Relaxed structures: Os3Ir on amorphous ZrO2

The learned potential PET-MAD made the oxide and the electrode by melting and quenching. DFT then relaxed the atoms toward forces of 0.1 eV/Å.

A periodic stack of oxide and electrode (Ir22O84Os64Zr42), relaxed in r2SCAN:
212
Lattice="10.5 0 0 0 10.5 0 0 0 26.5998" pbc="T T T"
O 6.476 5.203 0.03
Zr 3.371 2.6 0.138
Zr 3.451 9.507 0.059
Zr 1.025 5.882 0.325
Zr 9.22 9.297 0.663
Zr 9.961 2.335 0.897
O 0.111 0.256 1.038
O 4.675 8.066 0.972
Zr 6.645 1.001 1.14
O 7.845 7.632 1.051
O 0.065 7.67 1.182
O 3.188 0.697 1.272
O 5.249 2.687 1.286
O 0.315 4.21 1.292
O 7.963 2.813 1.532
O 4.745 5.665 1.826
Zr 6.592 4.375 1.9
O 2.794 3.155 2.046
O 2.426 8.883 2.009
O 7.758 9.891 2.047
O 1.994 6.089 2.213
Zr 1.585 0.329 2.527
O 0.453 2.116 2.734
Zr 3.748 7.306 2.684
Zr 7.188 8.059 2.93
O 7.559 5.82 2.985
O 5.834 0.916 3.141
Zr 0.659 7.562 3.15
Zr 4.266 2.446 3.296
Zr 1.253 3.979 3.28
O 0.338 9.614 3.605
O 5.779 3.83 3.716
O 0.043 5.662 3.824
O 9.018 7.802 3.776
O 5.348 7.835 3.851
O 2.918 0.883 4.03
O 2.439 7.592 4.294
O 3.023 3.909 4.422
O 8.499 1.097 4.7
Zr 8.716 5.807 4.682
O 7.296 9.244 4.89
Zr 6.562 0.732 5.055
O 8.309 3.936 5.099
Zr 9.442 9.723 5.142
O 0.578 3.308 5.19
O 4.913 2.072 5.326
O 6.872 6.184 5.646
Zr 6.248 3.9 5.735
O 0.171 8.079 5.747
Zr 3.418 0.508 5.958
Zr 9.581 2.377 6.05
O 10.4 0.563 6.242
Zr 5.963 7.936 6.173
Zr 2.159 7.562 6.31
O 5.266 10.055 6.278
Zr 2.66 3.992 6.429
O 1.482 5.603 6.361
O 7.061 2.236 6.619
O 4.146 7.267 6.592
O 2.47 2.011 6.735
O 4.634 4.634 6.743
O 2.494 9.512 6.817
Os 9.901 7.907 7.552
Os 0.156 5.499 7.961
Os 7.963 9.31 8.304
Os 5.809 5.287 8.356
Os 5.557 0.023 8.476
Ir 3.342 1.946 8.643
Ir 8.322 6.095 8.59
Os 6.402 2.521 8.666
Ir 8.979 3.513 8.73
Os 3.865 6.912 8.82
Ir 8.927 1 9.028
Ir 1.131 3.459 9.018
Ir 3.087 9.524 8.986
Os 1.417 7.405 9.12
Os 6.326 7.81 9.099
Os 1.085 0.776 9.386
Os 10.14 9.266 9.612
Os 4.503 4.03 10.176
Ir 7.164 4.491 10.459
Os 4.879 1.539 10.628
Os 9.992 4.959 10.551
Os 2.137 5.404 10.698
Os 5.161 9.4 10.773
Os 7.524 1.909 10.932
Os 7.899 9.714 10.939
Os 10.262 2.341 10.996
Os 2.468 2.561 11.007
Os 5.369 6.408 10.976
Ir 8.111 7.021 11.039
Os 3.117 7.806 11.175
Ir 0.299 7.37 11.32
Os 2.735 10.461 11.289
Os 5.906 3.223 12.485
Os 6.298 0.493 12.667
Os 8.548 3.534 12.676
Ir 0.888 3.959 12.667
Ir 3.532 4.389 12.682
Os 6.599 8.329 12.832
Os 8.942 0.84 12.88
Os 6.944 5.573 12.936
Os 1.13 1.251 12.972
Ir 9.237 8.65 12.995
Ir 3.89 1.596 13.083
Ir 9.602 5.95 13.229
Ir 1.44 9.117 13.217
Os 4.224 9.349 13.227
Os 1.844 6.382 13.251
Os 4.53 6.766 13.396
Os 7.359 2.142 14.547
Os 9.997 2.529 14.643
Os 7.699 9.959 14.743
Ir 2.226 2.896 14.801
Os 4.903 3.23 14.939
Os 7.998 7.186 14.856
Os 10.365 10.385 14.933
Ir 2.646 0.162 14.993
Os 5.31 0.568 15.135
Os 0.563 4.901 15.139
Os 2.91 7.959 15.142
Ir 0.209 7.626 15.193
Os 3.298 5.378 15.266
Os 5.914 5.557 15.294
Os 5.619 8.352 15.275
Os 8.397 4.516 15.512
Os 1.035 1.498 16.684
Os 3.675 1.833 16.919
Os 8.876 2.121 16.887
Os 6.34 2.524 16.882
Os 8.492 8.439 16.975
Os 1.481 9.486 16.983
Ir 4.098 9.661 16.991
Os 1.893 6.584 17.134
Os 4.424 6.974 17.149
Os 7.39 0.156 17.236
Ir 1.961 3.948 17.215
Os 7.173 6.254 17.278
Os 4.61 4.389 17.368
Os 10.049 5.218 17.406
Ir 9.929 0.016 18.084
Os 7.807 4.075 18.242
Os 10.466 7.747 18.221
Os 6.249 8.492 18.217
Os 5.362 0.741 18.463
Os 10.471 2.951 18.593
Os 1.947 0.77 18.947
Ir 2.812 8.319 18.921
O 6.656 3.131 19.695
O 4.606 5.023 19.796
O 8.179 5.14 20.124
O 6.669 8.296 20.144
Zr 6.372 6.164 20.223
O 10.293 7.407 20.215
O 3.239 2.028 20.339
O 5.33 0.575 20.385
Zr 10.232 5.441 20.429
O 1.681 4.898 20.617
Zr 0.377 9.335 20.601
O 10.202 3.159 20.687
Zr 4.955 3.135 20.823
Zr 3.17 6.313 20.883
O 1.391 0.631 21.014
O 7.889 1.234 21.018
O 2.551 8.54 20.991
Zr 8.144 3.105 21.192
Zr 3.486 10.453 21.277
Zr 1.696 2.892 21.403
O 9.057 9.543 21.447
Zr 6.983 10.013 21.416
O 5.011 6.874 21.604
O 6.386 4.514 21.858
O 3.463 4.002 22.091
O 9.872 5.348 22.367
O 5.581 2.253 22.593
O 5.126 9.799 22.562
O 2.741 6.508 22.91
O 7.289 8.16 22.889
O 3.015 0.931 23.003
O 0.481 8.506 23.003
O 8.38 3.1 23.23
O 1.263 3.149 23.42
Zr 5.365 7.762 23.446
O 7.441 0.131 23.514
Zr 9.104 9.143 23.455
Zr 6.165 4.013 23.865
O 10.082 0.458 24.049
Zr 2.855 4.604 24.012
Zr 5.053 0.992 24.172
Zr 9.731 4.622 24.224
O 7.737 5.322 24.277
O 4.796 5.574 24.255
Zr 1.915 7.81 24.292
O 3.8 8.648 24.449
Zr 1.537 0.997 24.547
Zr 8.397 1.564 24.618
O 4.173 3.058 24.681
O 1.146 5.694 24.706
O 6.514 2.276 25.06
O 6.01 7.477 25.347
O 3.463 0.827 25.443
O 8.939 8.469 25.399
O 1.61 9.615 25.406
O 9.566 3.004 25.538
Zr 7.813 6.683 25.874
O 9.611 5.745 26.008
O 1.43 2.186 26.171
O 3.02 4.704 26.25
O 2.595 7.259 26.234
O 5.544 0.037 26.398
O 8.397 0.714 26.523
Zr 4.607 6.252 26.457

A periodic stack of oxide and electrode (Ir22O84Os64Zr42), relaxed in r2SCAN:
212
Lattice="10.5 0 0 0 10.5 0 0 0 26.5946" pbc="T T T"
O 8.321 7.266 0.025
O 8.251 9.801 0.005
Zr 9.575 3.289 0.308
O 3.338 1.413 0.47
Zr 2.383 3.538 0.501
Zr 7.022 5.569 0.536
O 3.266 5.5 0.719
O 0.507 4.872 0.909
O 8.658 1.751 1.206
O 0.348 7.333 1.24
O 0.751 2.365 1.256
Zr 9.176 8.655 1.415
O 0.378 9.913 1.352
Zr 2.008 8.682 1.528
O 8.433 4.399 1.723
O 6.135 1.173 1.821
O 3.652 3.413 2.055
O 6.069 5.186 2.356
O 3.3 10.021 2.425
Zr 10.204 0.991 2.476
Zr 4.219 1.463 2.469
O 3.159 7.435 2.623
O 8.583 7.113 2.727
O 8.673 10.089 2.716
Zr 3.949 5.44 2.806
Zr 0.05 5.878 2.878
O 6.203 8.889 3.045
Zr 7.504 4.053 3.512
O 1.881 5.004 3.525
Zr 7.013 0.461 3.758
Zr 4.312 8.823 3.814
O 0.83 0.363 3.926
O 8.64 1.977 3.939
O 6.057 2.658 3.927
O 0.764 7.457 3.944
O 4.971 6.776 4.108
O 9.402 4.78 4.164
Zr 7.192 7.523 4.196
O 5.034 0.281 4.253
O 3.23 1.906 4.272
O 4.149 4.393 4.753
O 7.048 5.425 5.037
O 7.714 9.481 5.031
O 0.622 2.688 5.392
Zr 2.062 4.214 5.422
O 2.906 9.201 5.398
Zr 1.912 0.893 5.486
O 8.806 7.293 5.485
Zr 4.952 2.303 5.646
Zr 1.616 7.51 5.743
Zr 9.284 1.969 5.9
O 6.825 1.282 6.011
O 5.875 7.753 5.977
O 0.643 5.555 6.103
Zr 5.137 5.707 6.078
Zr 9.12 5.471 6.319
O 3.117 6.17 6.315
O 10.149 0.184 6.398
O 2.972 2.701 6.503
Zr 8.868 8.985 6.618
O 8.429 3.576 6.683
O 5.428 3.823 6.995
O 0.322 8.268 6.973
Os 5.804 8.697 7.606
Os 3.664 9.984 7.569
Os 6.367 0.565 7.907
Os 0.956 0.36 8.072
Ir 2.89 2.139 8.447
Ir 8.108 2.434 8.483
Ir 3.608 7.066 8.474
Ir 8.464 6.806 8.628
Os 5.493 2.811 8.894
Ir 0.282 2.726 8.973
Os 10.408 8.609 8.967
Os 6.064 7.001 9.338
Ir 7.768 9.23 9.295
Os 2.013 4.593 9.465
Ir 7.277 4.731 9.504
Os 2.474 9.177 9.566
Os 4.433 0.569 9.798
Os 10.025 5.13 9.836
Ir 9.532 0.566 9.874
Ir 4.598 5.086 10.069
Os 1.391 6.979 10.355
Os 1.643 1.038 10.46
Ir 6.899 1.002 10.477
Os 3.54 2.852 10.802
Os 8.774 3.026 10.91
Os 3.909 7.38 11.033
Ir 9.324 7.509 11.014
Os 0.682 9.393 11.425
Os 0.921 3.435 11.508
Os 6.183 3.392 11.516
Os 6.659 7.629 11.649
Os 2.774 5.24 11.934
Os 7.883 5.295 12.044
Os 8.547 9.746 12.02
Os 3.269 9.859 12.003
Os 10.243 1.224 12.361
Os 0.166 5.778 12.389
Os 4.861 1.539 12.621
Os 5.294 5.642 12.672
Ir 6.1 9.966 12.688
Os 2.141 7.656 12.923
Os 2.311 1.779 12.964
Ir 7.663 1.642 13.117
Os 9.493 3.626 13.399
Os 4.672 8.021 13.395
Ir 10.109 8.144 13.426
Os 3.961 3.567 13.943
Os 1.46 4.212 13.943
Os 1.486 10.094 14
Os 7.61 8.33 14.08
Os 6.813 4.056 14.179
Ir 8.795 5.953 14.494
Os 9.345 10.425 14.517
Os 3.525 6.076 14.681
Os 0.363 1.9 14.861
Os 4.35 10.146 14.888
Os 6.926 0.002 15.241
Os 6.228 6.492 15.181
Os 5.428 2.003 15.339
Os 2.752 1.539 15.48
Os 2.36 8.31 15.5
Os 0.963 6.228 15.601
Os 8.213 2.29 15.677
Os 10.135 4.027 16.011
Os 9.68 8.072 15.982
Os 5.014 4.389 16.205
Ir 2.355 4.042 16.301
Os 7.636 4.714 16.586
Os 4.591 8.166 16.668
Ir 7.176 8.462 16.783
Os 0.213 10.284 16.837
Os 5.381 0.122 17.261
Ir 2.819 10.117 17.271
Os 1.129 2.131 17.447
Os 3.247 6.091 17.491
Ir 8.029 0.5 17.585
Os 3.88 2.265 17.636
Os 5.879 6.321 17.704
Os 1.186 7.933 17.697
Ir 6.502 2.695 17.757
Ir 9.068 6.343 17.776
Os 9.187 2.966 18.089
Os 0.684 5.127 18.072
Os 9.203 8.883 18.329
Os 4.592 4.4 18.811
Ir 10.109 0.8 19.122
O 5.234 10.029 19.259
O 1.791 8.137 19.712
O 5.844 2.872 19.932
O 1.32 4.494 19.948
O 8.642 3.292 20.073
Zr 3.506 9.348 20.151
O 8.631 8.441 20.305
Zr 2.47 6.138 20.387
Zr 6.765 9.297 20.365
O 3.916 4.606 20.667
Zr 9.949 4.725 20.675
O 2.943 0.684 20.794
Zr 3.887 2.514 20.805
Zr 0.105 8.836 20.761
O 10.418 0.425 21.127
O 3.885 7.464 21.083
O 10.478 6.78 21.33
O 6.562 7.547 21.411
Zr 7.114 3.329 21.478
O 7.308 0.165 21.69
O 8.168 5.174 21.713
O 4.979 9.579 21.755
O 1.709 9.132 22.152
O 5.313 2.265 22.358
O 2.512 2.709 22.405
O 2.061 5.749 22.438
Zr 8.4 7.125 22.364
O 10.474 3.89 22.481
O 8.4 2.294 22.634
Zr 1.883 0.675 22.655
O 9.572 8.833 22.719
Zr 4.989 7.571 22.872
Zr 9.078 0.387 23.014
Zr 5.763 0.368 23.185
O 6.839 4.109 23.486
Zr 1.178 7.487 23.462
Zr 1.687 4.175 23.639
O 0.309 0.898 23.81
O 3.427 0.433 23.886
Zr 8.913 3.955 23.934
O 9.695 6.111 23.852
O 7.072 7.372 23.86
O 3.146 7.785 23.927
O 4.658 5.728 24.105
O 5.258 9.109 24.274
O 7.502 10.418 24.292
Zr 5.215 3.628 24.561
O 5.534 1.555 25.049
O 1.731 5.907 25.019
O 3.13 3.542 25.145
O 0.253 3.719 25.106
O 0.374 8.065 25.177
O 8.403 2.411 25.368
Zr 3.676 6.675 25.647
Zr 6.914 8.542 25.551
Zr 3.985 10.496 25.794
O 8.614 4.925 25.856
Zr 10.322 6.273 25.917
O 5.971 4.113 26.261
O 5.662 7.028 26.398
Zr 7.202 1.046 26.508
O 3.089 8.666 26.458
O 5.736 9.945 26.554

A periodic stack of oxide and electrode (Ir22O84Os64Zr42), relaxed in r2SCAN:
212
Lattice="10.5 0 0 0 10.5 0 0 0 26.771" pbc="T T T"
Zr 4.736 0.904 0.007
O 3.115 2.385 0.096
O 5.709 2.786 0.094
O 5.696 5.655 0.143
Zr 7.687 9.646 0.052
Zr 3.995 4.398 0.209
Zr 7.867 2.366 0.293
O 9.76 3.393 0.294
O 1.711 8.447 0.454
O 1.039 0.928 0.681
O 9.668 8.906 0.818
O 8.923 0.719 0.86
O 6.448 0.487 1.116
O 2.953 6.017 1.088
O 3.483 10.37 1.137
O 8.004 6.201 1.184
O 0.299 5.988 1.609
O 1.574 3.542 1.74
Zr 6.046 6.862 1.773
O 4.657 8.266 1.94
O 7.242 8.606 1.92
Zr 2.546 1.676 2.141
O 7.745 3.244 2.141
Zr 9.971 3.956 2.284
O 4.28 4.149 2.317
Zr 2.654 8.685 2.263
Zr 10.209 10.484 2.323
O 4.582 1.547 2.432
Zr 9.319 7.245 2.42
Zr 5.616 10.038 2.833
O 1.701 0.008 3.01
Zr 5.925 2.929 3.041
Zr 2.471 5.145 2.954
O 10.342 2.05 3.084
O 0.335 8.509 3.129
O 8.972 5.335 3.353
O 6.177 6.237 3.6
O 2.581 7.076 3.624
O 6.665 1.089 3.809
O 3.888 9.73 3.868
O 9.183 10.233 4.024
O 0.701 4.458 4.07
O 2.561 2.189 4.271
O 8.898 7.417 4.542
O 6.426 9.099 4.558
O 5.674 3.379 4.928
O 3.278 4.992 4.923
Zr 0.451 2.44 5.059
Zr 2.73 0.156 5.191
Zr 7.676 0.003 5.287
Zr 9.621 5.462 5.264
Zr 6.61 7.206 5.293
Zr 10.362 8.824 5.338
O 0.682 0.5 5.56
O 9.216 3.394 5.562
Zr 2.911 6.878 5.756
O 2.016 8.809 5.791
O 7.56 5.392 5.887
O 0.596 6.746 5.89
Zr 3.711 3.308 5.987
O 4.78 7.337 5.981
O 4.053 1.236 6.27
O 1.698 3.286 6.449
O 8.751 9.236 6.426
Zr 7.229 3.358 6.492
O 7.596 1.398 6.676
O 5.237 3.441 7.36
Os 7.492 6.003 7.874
Os 1.596 9.239 7.917
Os 3.791 0.287 8.037
Os 1.048 6.676 7.964
Os 1.394 3.675 8.386
Ir 8.281 0.707 8.696
Ir 9.647 5.188 8.702
Os 5.48 4.869 8.906
Os 3.228 5.981 8.938
Ir 9.277 7.941 8.943
Ir 4.075 8.395 8.894
Ir 7.849 3.264 9.111
Os 5.383 2.319 9.155
Os 6.696 7.851 9.331
Os 10.24 2.27 9.407
Os 2.33 1.331 9.479
Ir 5.766 10.229 9.547
Os 0.091 10.264 9.617
Os 3.292 3.607 10.143
Ir 1.53 7.908 10.177
Os 1.23 5.315 10.339
Os 7.494 5.534 10.453
Os 8.177 9.669 10.75
Ir 5.092 6.478 10.902
Os 7.02 1.543 11.031
Ir 9.575 3.982 11.132
Os 9.794 6.842 11.203
Os 4.307 1.325 11.286
Os 5.648 3.848 11.344
Os 3.766 8.995 11.358
Ir 1.312 2.773 11.675
Os 2.834 6.471 11.93
Os 7.142 7.642 11.899
Os 1.823 0.269 11.968
Ir 9.583 1.191 11.957
Os 10.433 9.128 11.958
Os 6.048 10.05 12.312
Os 3.475 3.971 12.702
Os 7.866 3.223 12.869
Os 0.669 5.076 12.971
Os 8.376 5.731 12.96
Ir 4.967 7.738 13.351
Os 2.109 8.466 13.415
Os 5.681 1.995 13.472
Os 8.324 9.328 13.524
Ir 3.85 10.34 13.595
Os 5.798 5.144 13.673
Ir 10.193 7.433 13.932
Os 2.486 1.949 14.01
Os 10.421 2.616 14.033
Os 3.316 5.906 14.346
Os 0.119 10.201 14.319
Os 8.169 1.261 14.461
Os 7.383 7.259 14.889
Os 6.114 9.593 14.887
Os 9.36 4.835 15.012
Os 4.248 3.609 15.229
Os 7.06 3.518 15.322
Os 1.596 4.175 15.275
Ir 1.534 7.062 15.714
Ir 3.09 9.246 15.758
Os 4.464 1.048 15.924
Os 4.982 7.324 15.956
Ir 1.025 1.431 16.158
Os 8.5 9.564 16.176
Os 9.168 2.648 16.479
Os 9.529 7.068 16.492
Os 7.065 1.183 16.768
Os 0.696 9.366 16.751
Ir 3.265 5.414 17
Os 7.967 4.973 17.24
Ir 0.224 4.847 17.323
Ir 3.008 2.704 17.427
Os 5.568 3.772 17.391
Os 5.262 9.556 17.377
Os 7.239 7.608 17.574
Os 2.916 0.076 17.92
Ir 3.468 7.827 18.087
Ir 9.41 0.701 18.152
Os 5.511 6.053 18.221
Os 0.716 2.752 18.332
Os 1.074 6.978 18.289
Os 5.152 1.55 18.456
Os 9.518 8.577 18.545
Os 7.687 2.795 18.684
Os 7.225 9.96 18.806
O 1.742 5.899 19.924
O 2.334 10.462 20.043
O 4.803 5.042 20.078
O 0.524 2.547 20.23
Zr 4.384 9.868 20.36
Zr 0.433 0.321 20.476
O 4.828 1.416 20.474
O 7.301 3.528 20.534
Zr 3.571 6.568 20.546
O 10.211 8.794 20.498
O 6.6 9.848 20.655
Zr 5.249 3.302 21.024
Zr 0.411 6.787 21.136
O 9.799 4.958 21.174
O 4.798 8.049 21.275
Zr 8.22 8.791 21.318
O 7.19 6.646 21.364
Zr 7.981 4.879 21.972
O 2.037 7.797 21.959
Zr 0.463 3.398 22.093
O 9.2 10.49 22.1
O 1.093 1.292 22.261
O 3.685 3.035 22.444
O 1.385 5.152 22.515
O 9.459 7.425 22.509
O 3.93 10.31 22.538
O 4.14 5.884 22.598
O 6.243 4.007 22.768
Zr 5.803 7.013 22.885
O 9.195 3.039 22.971
O 6.753 1.317 23.106
O 7.123 8.801 23.17
Zr 2.808 1.372 23.303
Zr 8.808 1.117 23.718
Zr 2.608 8.392 23.782
Zr 5.641 10.138 23.838
Zr 2.867 4.805 23.88
O 7.492 6.095 23.918
O 4.63 8.267 24.007
O 1.699 2.998 24.129
Zr 9.069 7.754 24.424
Zr 6.045 2.873 24.466
O 4.556 1.357 24.673
O 2.169 10.262 24.665
O 2.63 6.663 24.827
O 0.635 8.175 24.855
O 4.509 4.194 24.955
O 9.094 9.748 25.025
O 10.42 1.376 25.121
O 7.454 1.194 25.416
O 7.611 3.773 25.446
O 9.728 6.188 25.651
O 5.715 9.806 25.81
O 7.538 7.798 25.861
O 1.961 4.625 25.972
Zr 7.664 5.711 26.042
Zr 0.497 9.98 25.963
Zr 1.043 2.74 26.231
Zr 1.208 6.585 26.463

A periodic stack of oxide and electrode (Ir22O84Os64Zr42), relaxed in r2SCAN:
212
Lattice="10.5 0 0 0 10.5 0 0 0 26.5022" pbc="T T T"
O 6.003 3.889 0.047
Zr 3.56 9.435 0.014
O 8.038 0.01 0.24
O 8.577 3.098 0.168
Zr 7.673 5.255 0.163
Zr 7.124 8.722 0.179
Zr 6.775 1.83 0.338
Zr 4.242 5.744 0.472
O 2.233 6.03 0.538
O 10.377 1.304 1.007
O 0.54 3.795 1.122
O 8.203 7.275 1.233
O 3.975 7.818 1.176
O 10.453 9.088 1.359
O 2.571 10.446 1.352
O 5.271 1.583 1.667
O 3.488 4.164 1.714
O 0.186 6.496 1.795
O 6.071 9.121 1.967
O 8.008 4.601 2.109
Zr 9.359 2.926 2.223
O 5.514 6.044 2.195
O 7.691 1.744 2.269
Zr 1.656 5.115 2.357
Zr 0.947 0.192 2.466
Zr 9.438 7.812 2.845
Zr 4.047 2.506 2.951
Zr 4.729 7.803 3.13
Zr 6.66 0.195 3.211
O 2.223 1.659 3.361
O 2.811 6.613 3.434
O 8.49 9.605 3.394
O 10.133 1.511 3.626
O 0.004 4.121 3.581
Zr 6.683 5.065 3.577
O 0.503 9.292 3.976
O 4.913 0.879 4.114
O 5.242 3.73 4.095
O 8.003 6.642 4.132
O 2.681 3.987 4.349
O 3.353 8.996 4.348
O 0.068 6.733 4.368
O 5.983 8.991 4.462
Zr 1.064 2.735 4.777
Zr 1.782 7.742 4.843
O 7.959 3.89 4.857
O 5.448 6.357 4.868
O 7.673 0.983 5.06
Zr 9.396 10.444 5.106
Zr 9.414 5.305 5.35
Zr 4 4.953 5.637
O 0.697 0.904 5.746
Zr 4.549 10.06 5.698
Zr 7.055 7.52 5.932
O 8.804 8.65 5.947
O 0.408 4.237 6.097
O 2.922 6.683 6.173
Zr 6.863 2.592 6.252
O 5.436 1.148 6.579
O 5.402 3.987 6.736
O 8.008 5.873 6.709
O 5.525 8.602 6.742
Os 1.241 1.415 7.531
Os 1.681 4.117 7.683
Os 9.974 8.392 7.65
Os 1.657 7.078 7.756
Os 5.309 1.027 8.585
Os 5.898 8.666 8.624
Ir 2.998 10.182 8.554
Os 7.871 2.206 8.719
Os 9.853 0.048 8.785
Os 3.223 2.299 8.794
Os 10.188 2.876 8.767
Os 5.558 3.756 8.934
Os 7.972 4.934 9.05
Os 3.404 5.256 9.128
Os 8.182 7.675 9.095
Ir 0.033 5.813 9.194
Ir 3.574 7.815 9.432
Os 5.722 6.336 9.5
Os 7.452 10.375 9.552
Ir 0.884 8.471 9.908
Os 1.252 1.206 10.061
Os 1.511 3.885 10.248
Os 4.989 9.985 10.713
Os 6.294 2.022 10.881
Os 4.049 3.446 10.978
Os 8.841 3.516 10.961
Ir 1.994 6.266 11.149
Os 8.736 6.155 11.173
Os 8.967 8.83 11.186
Os 6.505 4.591 11.306
Ir 9.285 1.036 11.427
Ir 6.509 7.76 11.603
Os 4.43 6.185 11.731
Os 2.993 8.778 11.733
Ir 3.185 0.937 11.984
Os 7.066 10.318 12.071
Os 0.902 10.138 12.153
Os 1.025 2.362 12.327
Os 0.192 4.811 12.334
Os 0.241 7.605 12.372
Ir 2.778 4.468 13.112
Ir 4.967 2.885 13.225
Os 7.585 1.964 13.441
Ir 8.342 4.569 13.366
Ir 8.38 7.486 13.416
Os 4.883 8.298 13.637
Os 6.114 5.961 13.749
Ir 2.602 7.032 13.701
Os 5.206 0.383 13.875
Os 9.929 1.171 13.994
Os 2.797 9.852 14.07
Os 2.588 2.079 14.287
Os 10.349 9.172 14.349
Ir 7.668 9.804 14.496
Os 0.389 3.661 14.614
Ir 10.496 6.307 14.654
Os 6.516 3.71 15.167
Os 4.019 3.883 15.434
Os 6.894 7.733 15.72
Os 8.786 2.737 15.834
Os 2.106 5.495 15.822
Os 8.206 5.526 15.835
Os 4.335 6.87 15.772
Os 6.632 1.169 15.942
Os 1.585 8.152 15.92
Ir 1.271 0.4 16.005
Ir 4.702 9.41 15.993
Os 4.008 1.382 16.346
Os 9.24 0.213 16.421
Ir 9.52 7.919 16.586
Ir 1.891 3.02 16.707
Os 10.358 4.743 16.918
Os 5.903 5.36 17.248
Os 5.573 2.944 17.585
Ir 8.042 4.084 17.943
Ir 3.503 5.067 17.898
Os 5.479 7.889 17.948
Ir 1.133 6.684 17.971
Os 3.054 8.638 18.024
Os 7.725 9.338 17.974
Os 0.282 9.527 18.041
Os 7.879 1.576 18.133
Os 0.133 1.683 18.075
Os 7.813 6.731 18.135
Os 5.481 0.241 18.166
Os 2.66 0.467 18.207
O 0.364 2.691 19.896
O 0.339 6.358 20.033
O 7.643 5.974 20.079
O 5.21 7.705 20.074
O 2.816 8.079 20.051
O 0.214 9.516 20.064
O 5.678 0.045 20.213
O 2.902 1.022 20.154
O 7.509 2.048 20.222
Zr 7.756 0.046 20.469
O 4.908 4.133 20.499
Zr 7.012 3.948 20.56
Zr 3.837 6.129 20.576
Zr 0.218 4.504 20.74
Zr 0.782 0.907 20.797
Zr 4.03 9.684 21.021
Zr 0.93 7.991 21.084
Zr 3.602 2.718 21.238
O 2.38 4.543 21.183
Zr 6.889 7.378 21.167
O 8.322 8.765 21.395
O 9.448 0.895 21.67
O 8.829 4.198 21.665
O 2.114 9.646 22.027
O 1.738 2.11 22.249
O 5.424 6.171 22.174
O 2.651 6.921 22.293
O 4.261 1.043 22.426
O 6.605 3.12 22.556
O 4.99 8.874 22.621
O 7.121 0.153 22.663
O 0.381 5.198 22.704
O 0.126 8.32 22.95
Zr 8.26 1.88 23.087
O 3.774 3.549 23.111
O 7.86 6.919 23.059
Zr 2.293 5.103 23.472
Zr 8.663 9.011 23.461
Zr 8.976 5.214 23.576
Zr 2.234 8.466 23.821
Zr 5.455 0.102 24
Zr 2.631 1.757 24.084
O 9.417 3.209 24.121
Zr 5.587 7.026 24.11
O 9.209 0.277 24.289
Zr 5.541 3.572 24.327
O 7.162 4.932 24.537
O 6.775 8.801 24.535
O 3.248 10.251 24.507
O 1.525 6.599 24.637
O 6.854 1.758 24.72
O 1.74 3.636 24.81
O 4.342 5.32 24.831
O 3.95 7.874 24.932
O 4.423 1.982 25.031
O 0.977 1.204 25.211
O 9.265 8.39 25.461
O 9.541 5.581 25.617
O 1.406 8.91 25.713
Zr 0.097 2.955 25.842
O 6.196 6.747 26.141
O 5.414 10.186 26.1
Zr 10.114 10.245 26.08
Zr 0.438 7.081 26.34
